Relaxed structures: P42/mnm GeO2(101) on I41/a SrWO4(101)

3 cells of GeO2(101) on 2 of SrWO4(101), with [10-1] along [010]; the film is strained by +2.9% and −1.4% in the plane and −0.3% along its normal. The learned potential PET-MAD placed the film on the substrate, for up to three pairs of terminations. DFT then relaxed up to 6 Å on each side of the interface, with the rest of the substrate held and the rest of the film rigid, and the same atoms of each slab alone.

The strained slab of P42/mnm GeO2(101) alone (48 Ge and 96 O atoms), relaxed in r2SCAN+rVV10:
144
Lattice="5.4062 0 0 0 13.0183 0 0 0 32" pbc="T T F"
O 3.222 0.71 6.679
O 0.524 1.398 6.681
O 3.223 5.043 6.688
O 0.523 5.729 6.687
O 3.219 9.396 6.677
O 0.525 10.079 6.682
Ge 1.75 0.438 7.576
Ge 4.453 1.666 7.575
Ge 1.749 4.772 7.584
Ge 4.452 6.002 7.583
Ge 1.748 9.119 7.578
Ge 4.454 10.346 7.577
O 3.406 2.922 8.29
O 0.698 3.517 8.292
O 3.403 7.258 8.296
O 0.696 7.862 8.289
O 3.402 11.598 8.292
O 0.699 12.203 8.29
O 2 0.966 9.287
O 4.702 1.133 9.288
O 2.001 5.305 9.294
O 4.7 5.472 9.297
O 1.998 9.652 9.288
O 4.702 9.816 9.29
Ge 3.284 2.187 10.003
Ge 0.58 4.252 10.006
Ge 3.284 6.527 10.011
Ge 0.583 8.596 10.004
Ge 3.284 10.867 10.006
Ge 0.583 12.933 10.004
O 1.802 3.058 10.771
O 4.503 3.38 10.774
O 1.799 7.399 10.774
O 4.509 7.723 10.774
O 1.799 11.737 10.773
O 4.508 12.059 10.772
O 0.483 0.84 11.645
O 3.184 1.263 11.643
O 0.478 5.185 11.645
O 3.183 5.6 11.65
O 0.483 9.517 11.648
O 3.182 9.94 11.646
Ge 1.696 2.137 12.404
Ge 4.399 4.306 12.403
Ge 1.696 6.476 12.404
Ge 4.399 8.646 12.403
Ge 1.696 10.816 12.404
Ge 4.399 12.985 12.403
O 0.167 2.995 13.143
O 2.874 3.449 13.141
O 0.167 7.334 13.143
O 2.874 7.788 13.141
O 0.167 11.674 13.143
O 2.874 12.128 13.141
O 4.305 0.823 14.064
O 1.605 1.276 14.062
O 4.305 5.163 14.064
O 1.605 5.616 14.062
O 4.305 9.502 14.064
O 1.605 9.955 14.062
Ge 0.078 2.137 14.804
Ge 2.781 4.306 14.802
Ge 0.078 6.476 14.804
Ge 2.781 8.646 14.802
Ge 0.078 10.816 14.804
Ge 2.781 12.985 14.802
O 3.955 2.995 15.543
O 1.256 3.449 15.541
O 3.955 7.334 15.543
O 1.256 7.788 15.541
O 3.955 11.674 15.543
O 1.256 12.128 15.541
O 2.687 0.823 16.463
O 5.394 1.276 16.462
O 2.687 5.163 16.463
O 5.394 5.616 16.462
O 2.687 9.502 16.463
O 5.394 9.955 16.462
Ge 3.866 2.137 17.203
Ge 1.164 4.306 17.202
Ge 3.866 6.476 17.203
Ge 1.164 8.646 17.202
Ge 3.866 10.816 17.203
Ge 1.164 12.985 17.202
O 2.337 2.995 17.943
O 5.044 3.449 17.941
O 2.337 7.334 17.943
O 5.044 7.788 17.941
O 2.337 11.674 17.943
O 5.044 12.128 17.941
O 1.069 0.823 18.863
O 3.776 1.276 18.862
O 1.069 5.163 18.863
O 3.776 5.616 18.862
O 1.069 9.502 18.863
O 3.776 9.955 18.862
Ge 2.248 2.137 19.603
Ge 4.952 4.306 19.602
Ge 2.248 6.476 19.603
Ge 4.952 8.646 19.602
Ge 2.248 10.816 19.603
Ge 4.952 12.985 19.602
O 0.759 3.007 20.359
O 3.463 3.434 20.358
O 0.759 7.346 20.359
O 3.463 7.774 20.358
O 0.759 11.686 20.359
O 3.463 12.113 20.358
O 4.852 0.88 21.235
O 2.151 1.221 21.236
O 4.852 5.22 21.235
O 2.151 5.56 21.236
O 4.852 9.559 21.235
O 2.151 9.899 21.236
Ge 3.368 0.016 22.002
Ge 0.663 2.084 22.002
Ge 3.368 4.355 22.002
Ge 0.663 6.423 22.002
Ge 3.368 8.694 22.002
Ge 0.663 10.763 22.002
O 4.639 3.122 22.712
O 1.937 3.318 22.712
O 4.639 7.462 22.712
O 1.937 7.657 22.712
O 4.639 11.801 22.712
O 1.937 11.997 22.712
O 3.26 0.746 23.711
O 0.557 1.353 23.711
O 3.26 5.086 23.711
O 0.557 5.693 23.711
O 3.26 9.425 23.711
O 0.557 10.032 23.711
Ge 4.913 2.606 24.429
Ge 2.21 3.832 24.427
Ge 4.913 6.946 24.429
Ge 2.21 8.171 24.427
Ge 4.913 11.285 24.429
Ge 2.21 12.511 24.427
O 3.441 2.881 25.328
O 0.737 3.562 25.328
O 3.441 7.221 25.328
O 0.737 7.901 25.328
O 3.441 11.56 25.328
O 0.737 12.241 25.328
